Relaxed structures from a DFT study of the asymmetric 48.2° grain boundary (5 -7 1)/(-1 -1 1) (Σ15) in L12 Al3Sc

They can include metastable forms and reference structures, such as a clean host or a free molecule. Learned potentials proposed many of the starting structures, and made any amorphous part.

A form of the boundary (201 Al and 67 Sc atoms), relaxed in r2SCAN:
268
Lattice="10.0101 0 -0.0015 5.0051 14.4483 0.0099 -2.9684 4.3885 32.3706" pbc="T T T"
Al 0 0 0
Al 5.005 0 0
Sc 4.168 4.909 0.447
Al 9.177 4.91 0.474
Al 6.668 12.14 0.485
Al 11.688 12.14 0.467
Sc 0.83 2.593 0.943
Al 5.84 2.602 0.939
Al 8.341 9.829 0.944
Al 3.337 9.844 0.963
Al 2.497 0.286 1.427
Sc 7.515 0.297 1.408
Al 5.007 7.51 1.407
Al 10.011 7.505 1.424
Al 1.668 5.196 1.891
Al 6.673 5.206 1.881
Al 4.179 12.431 1.92
Sc 9.175 12.428 1.882
Al 3.331 2.892 2.35
Al 8.35 2.894 2.359
Sc 5.849 10.106 2.355
Al 10.847 10.119 2.401
Al 5.01 0.576 2.837
Sc 2.507 7.803 2.826
Al 7.518 7.797 2.821
Al 0.003 0.564 2.864
Al 4.161 5.482 3.275
Sc 9.176 5.486 3.335
Al 6.658 12.715 3.345
Al 11.717 12.676 3.271
Al 0.845 3.194 3.792
Sc 5.832 3.19 3.755
Al 3.355 10.409 3.786
Al 8.349 10.418 3.796
Al 7.554 0.906 4.241
Al 5.009 8.061 4.224
Sc 2.497 0.894 4.265
Al 10.018 8.099 4.274
Al 1.665 5.813 4.745
Al 6.678 5.77 4.7
Al 9.14 13.026 4.714
Sc 4.174 12.999 4.895
Al 5.785 10.652 5.149
Al 8.341 3.443 5.223
Al 3.329 3.482 5.202
Sc 10.903 10.722 5.3
Al 2.56 8.318 5.648
Sc 7.447 8.357 5.63
Al 0.036 1.192 5.68
Al 4.989 1.204 5.662
Al 11.518 13.456 5.803
Sc 4.219 6.044 6.08
Al 9.129 6.07 6.197
Al 6.761 13.333 6.282
Al 8.225 11.088 6.489
Al 5.866 3.809 6.607
Sc 0.846 3.877 6.636
Al 10.099 8.506 6.989
Sc 7.544 1.275 7.127
Al 2.527 1.442 7.261
Al 4.987 8.455 7.34
Al 6.647 6.325 7.744
Al 1.773 6.49 7.667
Sc 9.433 13.583 7.688
Al 2.623 9.692 7.868
Sc 5.53 11.139 7.907
Al 12.545 12.379 7.859
Al 4.707 13.838 7.869
Al 8.161 3.995 7.999
Al 3.384 4.056 7.958
Al 4.997 1.969 8.245
Al 10.195 10.863 8.189
Al 7.795 9.186 8.252
Al 0.092 1.92 8.369
Sc 9.245 6.553 9.117
Al 4.329 6.478 9.613
Al 1.779 7.98 10.064
Al 4.332 9.444 10.093
Sc 6.808 13.804 10.095
Al 11.846 13.794 10.112
Al 1.92 2.245 10.237
Sc 1.904 5.089 10.242
Al 6.821 5.12 10.232
Sc 6.87 2.219 10.331
Al 4.432 3.697 10.337
Al 9.449 3.658 10.327
Al 4.361 12.316 10.263
Al 9.301 12.298 10.33
Sc 6.715 7.966 10.388
Al 9.391 9.327 10.352
Al 6.912 10.883 10.353
Sc 11.889 10.902 10.382
Al 4.264 15.144 10.389
Al 9.367 15.097 10.373
Al 1.006 6.564 12.514
Sc 3.536 7.966 12.502
Al 1.024 3.671 12.632
Al 3.508 5.098 12.623
Sc 8.526 5.113 12.615
Al 8.519 7.964 12.619
Al 6.002 9.449 12.649
Al 6.025 12.337 12.637
Al 11.001 12.343 12.649
Sc 3.492 13.747 12.645
Al 6.013 15.205 12.617
Al 11.015 15.2 12.646
Sc 3.506 2.205 12.653
Al 8.516 2.221 12.662
Al 6.037 3.641 12.666
Al 6.016 6.518 12.655
Al 11.052 9.429 12.658
Al 3.523 10.859 12.664
Sc 8.533 10.857 12.703
Al 8.473 13.752 12.655
Sc 0.183 2.209 14.989
Al 5.194 2.201 15.01
Al 2.678 3.659 14.994
Al 7.693 3.654 15.01
Al 0.186 5.1 14.976
Sc 5.182 5.092 14.998
Al 2.675 6.542 14.951
Al 7.688 6.534 14.997
Al 5.17 7.982 14.984
Sc 10.189 7.974 14.96
Al 2.686 9.423 14.993
Al 7.688 9.42 15.013
Sc 5.196 10.877 15.008
Al 10.206 10.87 15.033
Al 2.683 12.313 15.025
Al 7.691 12.316 15.03
Al 5.192 13.766 15.003
Sc 10.187 13.764 15.011
Al 7.683 15.21 15.005
Al 12.695 15.202 15.027
Al -0.654 3.659 17.34
Al 4.35 6.545 17.337
Al 9.359 6.548 17.342
Al 1.835 7.991 17.334
Al 4.359 3.651 17.362
Sc 1.855 5.097 17.356
Al 6.85 5.095 17.364
Sc 6.846 7.983 17.359
Al 4.353 9.441 17.354
Al 9.355 9.437 17.374
Sc 1.852 10.887 17.407
Al 6.872 10.878 17.382
Al 4.354 12.326 17.37
Al 9.367 12.318 17.416
Sc 6.86 13.768 17.369
Al 11.856 13.761 17.391
Al 4.349 15.207 17.356
Al 9.364 15.202 17.372
Al 6.848 16.66 17.357
Sc 11.859 16.652 17.378
Al 1.027 3.66 19.721
Al 3.568 5.108 19.712
Sc 8.549 5.114 19.722
Al 1.041 6.518 19.718
Al 6.016 6.523 19.73
Sc 3.509 8.003 19.664
Al 8.519 8.002 19.703
Al 0.99 9.432 19.709
Al 6.04 9.412 19.718
Al 3.523 10.897 19.748
Al 6.026 12.343 19.712
Al 8.534 13.763 19.744
Al 6.005 15.22 19.701
Al 11.018 15.19 19.735
Al 3.526 16.64 19.705
Sc 8.536 16.655 19.714
Al 6.029 3.655 19.75
Sc 3.516 13.748 19.752
Sc 8.506 10.894 19.864
Al 11.036 12.296 19.853
Al 7.778 3.717 21.978
Al 2.675 3.764 21.994
Al 2.741 6.563 22.037
Sc 0.152 7.959 21.985
Al 5.13 7.978 22.014
Al 2.651 9.533 22.015
Sc 5.327 10.894 21.979
Al 2.593 15.202 22.04
Al 7.609 15.164 22.03
Sc 5.172 16.642 22.036
Al 7.681 6.545 22.104
Al 5.221 13.741 22.135
Sc 10.138 13.771 22.124
Al 10.122 16.615 22.129
Al 0.196 5.066 22.255
Sc 5.234 5.057 22.272
Al 7.71 9.417 22.274
Al 10.263 10.881 22.303
Al 7.713 12.383 22.753
Sc 2.797 12.308 23.25
Al 11.95 16.941 23.998
Al 4.247 9.675 24.115
Al 7.045 16.892 24.122
Al 1.847 7.998 24.178
Al 8.658 14.805 24.409
Al 3.881 14.865 24.368
Al 7.335 5.022 24.498
Al -0.503 6.481 24.507
Sc 6.512 7.721 24.459
Al 9.419 9.169 24.499
Al 5.395 12.535 24.622
Sc 2.608 5.278 24.679
Al 10.269 12.371 24.7
Al 7.055 10.406 25.027
Al 9.515 17.419 25.106
Sc 4.498 17.586 25.24
Al 1.943 10.355 25.378
Sc 11.196 14.984 25.731
Al 6.176 15.052 25.76
Al 3.817 7.773 25.878
Al 5.281 5.528 26.085
Al 2.912 12.791 26.17
Sc 7.822 12.816 26.286
Al 0.524 5.404 26.564
Sc 4.594 10.503 26.737
Al 9.482 10.543 26.718
Al 7.053 17.656 26.705
Al 12.006 17.669 26.687
Sc 1.139 8.139 27.067
Al 3.701 15.418 27.144
Al 6.257 8.209 27.218
Al 8.713 15.379 27.165
Sc 7.868 5.862 27.472
Al 10.377 13.048 27.622
Al 2.902 5.835 27.653
Al 5.364 13.091 27.667
Al 2.024 10.761 28.093
Al 7.033 10.799 28.143
Al 4.488 17.955 28.125
Sc 9.545 17.966 28.102
Al 3.693 8.443 28.571
Al 8.687 8.451 28.581
Sc 6.21 15.671 28.612
Al 11.197 15.666 28.575
Al 5.384 6.146 29.022
Sc 2.865 13.375 29.032
Al 0.325 6.184 29.096
Al 7.881 13.378 29.092
Al 4.524 11.064 29.546
Sc 9.535 11.058 29.541
Al 7.032 18.285 29.53
Al 12.039 18.296 29.503
Al 1.195 8.741 29.966
Sc 6.193 8.755 30.012
Al 3.691 15.966 30.008
Al 8.711 15.969 30.017
Al 7.862 6.43 30.447
Sc 2.867 6.433 30.485
Al 5.368 13.655 30.486
Al 10.374 13.664 30.476
Al 2.031 11.356 30.942
Al 9.545 18.574 30.94
Al 7.035 11.351 30.96
Sc 4.527 18.564 30.959
Al 3.701 9.032 31.423
Al 8.705 9.016 31.404
Al 6.201 16.259 31.428
Sc 11.212 16.267 31.424
Al 0.354 6.721 31.9
Al 5.373 6.721 31.882
Al 2.865 13.95 31.893
Sc 7.873 13.952 31.92
Al -0.466 11.613 32.371
Sc 4.539 11.613 32.371

A form of the boundary (201 Al and 67 Sc atoms), relaxed in r2SCAN:
268
Lattice="10.0101 0 0.0049 5.0051 14.4483 0.0129 -2.9687 4.4429 32.3538" pbc="T T T"
Al 0 0 0
Al 5.005 0 0
Al 11.694 12.144 0.447
Sc 4.157 4.911 0.482
Al 9.165 4.91 0.507
Al 6.677 12.142 0.459
Al 3.355 9.817 0.895
Al 8.347 9.826 0.911
Sc 0.819 2.593 0.976
Al 5.83 2.602 0.962
Al 2.503 0.291 1.427
Sc 7.517 0.308 1.42
Al 5.005 7.508 1.415
Al 10.009 7.496 1.416
Al 1.654 5.189 1.934
Al 6.663 5.207 1.906
Al 4.191 12.445 1.884
Sc 9.179 12.429 1.866
Sc 5.863 10.107 2.317
Al 3.316 2.895 2.388
Al 8.343 2.896 2.397
Al 10.847 10.112 2.361
Al 5.01 0.582 2.846
Sc 2.496 7.785 2.814
Al 7.506 7.793 2.818
Al 0.009 0.581 2.878
Al 4.137 5.484 3.318
Al 6.682 12.729 3.308
Al 11.703 12.714 3.251
Sc 9.155 5.481 3.365
Al 3.339 10.424 3.618
Sc 5.819 3.192 3.78
Al 8.379 10.399 3.755
Al 0.83 3.194 3.871
Sc 2.511 0.889 4.279
Al 7.546 0.911 4.28
Al 4.974 8.109 4.253
Al 10.011 8.078 4.261
Al 6.649 5.778 4.731
Al 9.18 13.029 4.707
Al 1.628 5.762 4.808
Sc 4.22 13.035 4.821
Al 5.906 10.7 5.09
Sc 10.883 10.695 5.225
Al 8.334 3.433 5.303
Al 3.286 3.467 5.273
Al 2.494 8.284 5.642
Sc 7.445 8.355 5.619
Al 0.046 1.217 5.736
Al 5.01 1.184 5.683
Al 11.583 13.409 5.851
Sc 4.18 6.068 6.125
Al 9.112 6.048 6.228
Al 3.548 10.718 6.191
Al 6.807 13.319 6.228
Al 8.265 11.073 6.473
Al 5.817 3.815 6.603
Sc 0.766 3.813 6.908
Al 10.021 8.522 6.966
Sc 7.583 1.261 7.217
Al 4.959 8.524 7.346
Al 2.455 1.36 7.36
Al 1.732 6.534 7.715
Sc 9.452 13.575 7.691
Al 6.606 6.352 7.756
Sc 5.645 11.206 7.929
Al 4.869 14.018 7.883
Al 3.362 4.026 7.991
Al 8.023 4.024 8.036
Al 12.633 12.41 7.974
Al 2.411 9.452 8.071
Al 5 1.963 8.239
Al 10.225 10.898 8.182
Al 7.784 9.188 8.253
Sc 9.213 6.565 9.141
Al 4.305 6.535 9.638
Al 1.844 2.256 10.016
Al 4.346 9.506 10.136
Sc 6.848 13.804 10.147
Al 9.464 3.626 10.181
Sc 1.902 5.1 10.24
Al 1.745 7.951 10.221
Al 11.88 13.86 10.163
Al 4.332 15.305 10.15
Sc 6.855 2.257 10.338
Al 4.418 3.712 10.343
Al 6.779 5.16 10.256
Al 9.325 12.326 10.334
Al 4.381 12.376 10.257
Sc 6.703 8.007 10.399
Al 9.391 9.358 10.352
Al 6.931 10.904 10.384
Sc 11.884 10.938 10.418
Al 9.362 15.123 10.369
Sc 3.553 7.992 12.526
Sc 3.495 2.231 12.623
Al 8.536 2.242 12.606
Al 1.021 3.686 12.588
Al 3.517 5.117 12.621
Sc 8.535 5.123 12.58
Al 1.018 6.561 12.55
Al 8.537 7.983 12.615
Al 6.036 12.372 12.645
Sc 3.517 13.796 12.615
Al 6.011 15.24 12.56
Al 11.025 15.233 12.643
Al 6.036 3.664 12.668
Al 6.029 6.544 12.665
Al 6.015 9.481 12.663
Al 11.062 9.45 12.675
Al 3.545 10.9 12.667
Sc 8.551 10.891 12.704
Al 11.021 12.38 12.668
Al 8.487 13.788 12.658
Al 2.685 6.566 14.949
Sc 0.192 2.233 14.955
Al 5.197 2.23 15.009
Al 2.684 3.684 14.974
Al 7.7 3.673 14.998
Al 0.188 5.116 14.962
Sc 5.19 5.116 14.996
Al 7.7 6.548 14.983
Al 5.176 8.009 14.983
Sc 10.196 7.997 14.966
Al 7.699 9.446 15.004
Al 2.698 9.453 14.99
Sc 5.206 10.909 15.013
Al 10.215 10.901 15.032
Al 7.7 12.349 15.023
Al 2.699 12.355 15.014
Al 5.197 13.801 14.992
Sc 10.198 13.795 15.014
Al 7.69 15.238 14.99
Al 12.706 15.238 15.014
Al -0.643 3.677 17.338
Sc 1.865 5.119 17.338
Al 4.363 6.566 17.329
Al 9.363 6.559 17.338
Al 1.848 8.014 17.32
Sc 6.856 8.006 17.339
Al 4.363 9.469 17.348
Al 6.865 16.685 17.343
Al 4.372 3.677 17.362
Al 6.865 5.114 17.36
Al 9.364 9.462 17.362
Sc 1.867 10.917 17.386
Al 6.886 10.906 17.369
Al 9.377 12.348 17.403
Al 4.362 12.367 17.369
Sc 6.873 13.799 17.356
Al 11.874 13.799 17.39
Al 4.363 15.242 17.354
Al 9.378 15.231 17.378
Sc 11.87 16.682 17.397
Sc 3.511 8.023 19.648
Al 1.037 3.682 19.709
Al 3.575 5.127 19.694
Sc 8.545 5.118 19.737
Al 1.041 6.535 19.684
Al 6.026 6.542 19.707
Al 8.517 8.014 19.685
Al 6.047 9.434 19.689
Al 1.001 9.464 19.677
Al 3.526 10.931 19.737
Al 6.034 12.371 19.687
Al 8.545 13.798 19.731
Al 6.026 15.251 19.684
Al 3.526 16.672 19.746
Sc 8.568 16.683 19.729
Al 6.051 3.674 19.792
Sc 8.51 10.923 19.826
Al 11.045 12.353 19.802
Sc 3.528 13.792 19.772
Al 11.042 15.229 19.764
Sc 0.178 7.977 21.934
Al 2.7 3.791 21.983
Al 2.737 6.589 22.018
Al 5.132 8.011 21.968
Al 2.671 9.557 22
Sc 5.359 10.908 21.953
Al 7.644 15.202 22.009
Sc 5.207 16.658 22.014
Al 7.682 6.539 22.095
Al 10.318 10.964 22.131
Al 5.283 13.754 22.096
Sc 10.161 13.814 22.112
Al 7.731 3.609 22.202
Al 0.183 5.055 22.189
Sc 5.215 5.111 22.205
Al 7.717 9.409 22.216
Al 2.598 15.289 22.171
Al 10.218 16.659 22.336
Al 7.757 12.38 22.714
Sc 2.849 12.35 23.211
Al 4.279 9.726 24.099
Al 7.063 16.952 24.113
Al 1.837 8.017 24.17
Al 9.651 9.463 24.281
Al 4.039 14.89 24.316
Al -0.571 6.505 24.378
Sc 6.418 7.709 24.423
Al 8.7 14.888 24.361
Al 7.194 4.897 24.469
Al 10.33 12.38 24.637
Al 5.456 12.562 24.596
Sc 2.61 5.34 24.661
Al 7.103 10.391 25.006
Al 9.607 17.555 24.992
Sc 4.479 17.654 25.135
Al 2.042 10.392 25.386
Sc 11.297 15.102 25.444
Al 6.246 15.1 25.749
Al 3.798 7.842 25.879
Al 5.255 5.595 26.124
Al 2.95 12.867 26.124
Al 8.515 8.197 26.161
Sc 7.883 12.846 26.227
Al 0.479 5.506 26.501
Al 12.016 17.697 26.616
Sc 4.617 10.559 26.733
Al 9.568 10.63 26.71
Al 7.052 17.731 26.669
Al 3.729 15.482 27.049
Sc 1.179 8.22 27.127
Al 8.777 15.448 27.079
Al 6.156 8.215 27.262
Sc 7.842 5.88 27.531
Al 10.435 13.153 27.544
Al 2.882 5.886 27.645
Al 5.413 13.137 27.621
Al 2.051 10.837 28.091
Al 7.088 10.806 28.099
Al 4.516 18.004 28.072
Sc 9.551 18.026 28.073
Al 11.233 15.721 28.481
Al 3.683 8.516 28.597
Sc 6.244 15.722 28.572
Al 8.723 8.491 28.734
Al 5.381 6.185 29.044
Sc 2.908 13.434 28.987
Al 7.925 13.431 29.034
Al 0.359 6.201 29.101
Al 4.557 11.122 29.534
Sc 9.566 11.129 29.538
Al 7.052 18.333 29.506
Al 12.053 18.334 29.474
Al 1.215 8.803 29.991
Sc 6.199 8.808 30.035
Al 3.72 16.019 29.955
Al 8.746 16.02 29.964
Al 5.4 13.708 30.446
Al 10.408 13.726 30.418
Sc 2.883 6.486 30.486
Al 7.871 6.47 30.468
Al 2.054 11.418 30.936
Al 7.057 11.407 30.937
Sc 4.545 18.606 30.932
Al 9.559 18.623 30.925
Al 3.715 9.089 31.441
Al 6.233 16.312 31.39
Sc 11.243 16.321 31.376
Al 8.707 9.098 31.457
Al 2.897 14.004 31.845
Al 0.369 6.771 31.905
Al 5.385 6.773 31.893
Sc 7.905 14.004 31.87
Al -0.466 11.667 32.354
Sc 4.539 11.667 32.354

A form of the boundary (192 Al and 64 Sc atoms), relaxed in r2SCAN:
256
Lattice="10.0101 0 -0.0088 5.0051 14.4483 -0.0108 3.4423 6.5392 31.0568" pbc="T T T"
Sc 0 0 0
Al 5.005 0 0
Al 2.503 7.224 0
Al 7.508 7.224 0
Al 9.177 4.92 0.446
Al 4.164 4.912 0.465
Al 6.682 12.134 0.507
Sc 11.694 12.134 0.478
Al 5.825 2.606 0.924
Al 10.842 2.606 0.919
Sc 8.346 9.824 0.971
Al 13.354 9.82 0.952
Al 7.509 0.294 1.394
Sc 4.997 7.515 1.434
Al 10.009 7.517 1.416
Al 7.5 14.745 1.441
Al 6.661 5.211 1.871
Sc 11.675 5.215 1.889
Al 9.186 12.407 1.929
Al 14.196 12.435 1.922
Sc 8.338 2.901 2.313
Al 3.327 2.893 2.37
Al 5.857 10.113 2.413
Al 10.854 10.112 2.373
Al 7.502 7.806 2.84
Sc 10.011 15.007 2.82
Al 12.523 7.811 2.865
Al 15.021 15.026 2.862
Al 4.148 5.495 3.323
Al 9.17 5.516 3.296
Al 11.701 12.716 3.295
Sc 6.682 12.707 3.363
Al 5.806 3.178 3.746
Al 10.846 3.153 3.73
Sc 13.379 10.41 3.77
Al 8.322 10.377 3.874
Al 12.524 15.313 4.178
Sc 9.997 8.127 4.269
Al 7.512 15.315 4.252
Al 5.02 8.141 4.36
Sc 6.648 5.811 4.677
Al 11.682 5.864 4.723
Al 9.154 12.967 4.769
Al 14.213 13.021 4.856
Al 8.284 3.53 5.147
Al 10.917 10.696 5.136
Sc 3.247 3.471 5.307
Al 5.853 10.637 5.446
Al 9.909 15.618 5.601
Sc 15.063 15.626 5.725
Al 7.414 8.366 5.782
Al 12.56 8.403 5.795
Al 4.177 6.127 6.09
Al 9.096 6.154 6.103
Sc 11.567 13.365 6.101
Al 6.702 13.219 6.21
Al 10.629 3.939 6.279
Al 5.813 3.752 6.452
Al 13.265 11.054 6.475
Al 7.402 1.573 6.732
Sc 8.683 10.801 6.768
Sc 11.623 6.253 7.628
Al 6.629 6.258 7.967
Al 9.114 13.377 8.126
Al 9.116 7.733 8.333
Al 11.562 9.141 8.337
Sc 14.157 13.382 8.274
Sc 4.314 1.846 8.367
Al 1.752 3.243 8.442
Al 4.111 4.763 8.4
Sc 4.165 7.716 8.449
Al 6.723 9.11 8.356
Al 6.724 14.876 8.357
Sc 9.069 4.676 8.491
Al 11.486 11.802 8.458
Al 6.692 11.894 8.484
Al 9.285 1.804 8.56
Al 4.265 10.516 8.665
Al 11.654 14.671 8.719
Al 6.789 3.112 8.767
Al 10.915 4.737 10.694
Al 3.343 6.162 10.704
Al 8.398 9.085 10.704
Al 10.832 10.468 10.748
Al 8.413 11.902 10.668
Al 5.892 13.382 10.737
Al 8.386 14.781 10.733
Al 3.395 3.261 10.785
Sc 5.875 4.758 10.777
Al 8.356 6.218 10.757
Al 5.879 7.621 10.754
Sc 10.869 7.59 10.75
Al 13.334 9.06 10.809
Al 13.37 11.957 10.814
Al 13.399 14.798 10.815
Al 8.414 3.285 10.893
Sc 5.883 10.483 10.866
Sc 10.857 13.341 10.941
Al 10.84 16.236 10.884
Sc 15.92 16.266 10.858
Sc 2.528 4.717 13.121
Al 10.031 6.148 13.124
Al 5.028 6.161 13.14
Sc 7.532 7.599 13.142
Al 12.531 7.6 13.143
Sc 7.554 13.38 13.144
Al 5.041 3.273 13.174
Al 10.061 3.259 13.19
Al 7.53 4.714 13.167
Al 5.03 9.037 13.163
Al 10.044 9.029 13.153
Al 7.556 10.488 13.161
Sc 12.546 10.494 13.172
Al 5.052 11.938 13.177
Al 10.04 11.918 13.196
Al 12.562 13.372 13.211
Al 10.039 14.819 13.211
Al 15.072 14.817 13.188
Al 7.565 16.267 13.178
Sc 12.56 16.253 13.194
Al 4.193 4.713 15.511
Sc 9.207 4.707 15.517
Al 6.701 6.155 15.5
Al 11.708 6.15 15.516
Sc 4.195 7.6 15.515
Al 9.218 7.598 15.505
Al 6.708 9.047 15.509
Al 11.708 9.041 15.529
Sc 9.215 10.487 15.531
Al 14.22 10.487 15.523
Al 6.722 11.933 15.534
Sc 14.235 13.373 15.548
Al 6.722 14.824 15.546
Sc 9.223 16.267 15.546
Al 11.718 17.711 15.521
Al 16.723 17.711 15.512
Al 11.722 11.926 15.553
Al 9.213 13.376 15.558
Al 11.729 14.819 15.563
Al 14.238 16.26 15.552
Sc 5.87 4.721 17.869
Al 10.866 4.706 17.885
Al 3.358 6.157 17.875
Al 8.391 6.154 17.852
Al 5.868 7.601 17.851
Sc 10.876 7.593 17.919
Al 13.378 9.036 17.886
Al 8.391 9.056 17.866
Sc 5.884 10.479 17.891
Al 10.874 10.486 17.902
Al 8.387 11.945 17.91
Al 13.4 11.937 17.899
Al 5.899 13.373 17.919
Sc 10.898 13.375 17.921
Al 8.4 14.826 17.939
Al 13.403 14.813 17.923
Al 10.9 16.259 17.896
Sc 15.902 16.257 17.941
Al 8.369 17.715 17.873
Al 13.389 17.701 17.889
Sc 7.573 7.632 20.122
Sc 2.51 4.707 20.205
Al 7.59 4.737 20.178
Al 5.031 6.175 20.248
Al 5.06 9.016 20.249
Sc 12.547 10.49 20.197
Al 10.016 17.689 20.169
Al 10.044 6.192 20.33
Al 12.538 7.592 20.326
Al 7.598 10.505 20.315
Al 5.096 11.914 20.253
Sc 7.561 13.383 20.313
Al 12.552 13.353 20.309
Al 10.074 14.756 20.305
Sc 12.555 16.215 20.286
Al 15.035 17.713 20.278
Al 10.018 9.071 20.394
Al 10.033 11.888 20.359
Al 15.087 14.812 20.359
Al 7.516 16.237 20.369
Al 6.776 6.302 22.343
Al 11.642 17.861 22.296
Al 14.165 10.458 22.398
Al 9.145 19.17 22.503
Al 11.738 9.08 22.579
Al 6.945 9.172 22.605
Sc 14.265 13.258 22.613
Sc 9.361 16.298 22.571
Al 16.679 17.731 22.621
Al 11.706 6.098 22.705
Al 6.868 11.833 22.726
Al 11.708 11.864 22.707
Al 9.315 13.241 22.73
Al 14.319 16.211 22.662
Sc 14.116 19.128 22.696
Sc 4.273 7.591 22.789
Al 9.316 7.596 22.937
Al 11.802 14.716 23.095
Sc 6.807 14.721 23.435
Sc 9.748 10.172 24.295
Al 11.028 19.401 24.33
Al 5.165 9.919 24.588
Al 12.618 17.221 24.611
Al 7.802 17.034 24.784
Al 11.728 7.755 24.853
Sc 6.864 7.609 24.961
Al 9.334 14.82 24.959
Al 14.253 14.846 24.973
Sc 3.367 5.347 25.338
Al 5.87 12.571 25.268
Al 11.017 12.608 25.281
Al 13.526 19.804 25.451
Al 12.578 10.336 25.617
Sc 15.184 17.502 25.756
Al 7.514 10.278 25.927
Al 10.146 17.443 25.916
Al 4.218 7.952 26.207
Al 9.276 8.007 26.293
Al 6.748 15.11 26.34
Sc 11.782 15.163 26.386
Al 13.411 12.833 26.702
Al 10.918 5.659 26.811
Sc 8.434 12.846 26.794
Al 5.907 5.66 26.884
Al 10.108 10.596 27.189
Sc 5.051 10.564 27.293
Al 7.584 17.821 27.333
Al 12.624 17.795 27.316
Sc 11.749 8.267 27.7
Al 14.282 15.479 27.739
Al 6.729 8.258 27.768
Al 9.26 15.458 27.766
Al 3.409 5.947 28.201
Sc 8.42 5.967 28.243
Al 5.907 13.163 28.198
Al 10.928 13.168 28.223
Al 12.573 10.86 28.65
Al 7.576 10.862 28.689
Al 15.103 18.08 28.693
Sc 10.092 18.073 28.75
Al 4.234 8.538 29.14
Al 9.244 8.567 29.133
Sc 6.755 15.759 29.174
Al 11.769 15.762 29.191
Al 8.421 13.456 29.646
Sc 13.434 13.459 29.629
Al 15.935 20.677 29.611
Al 10.922 20.68 29.668
Sc 10.084 11.15 30.092
Al 5.076 11.154 30.111
Al 7.588 18.367 30.144
Al 12.605 18.367 30.139
Sc 6.736 8.839 30.585
Al 11.748 8.84 30.555
Al 9.254 16.053 30.616
Al 14.266 16.062 30.598
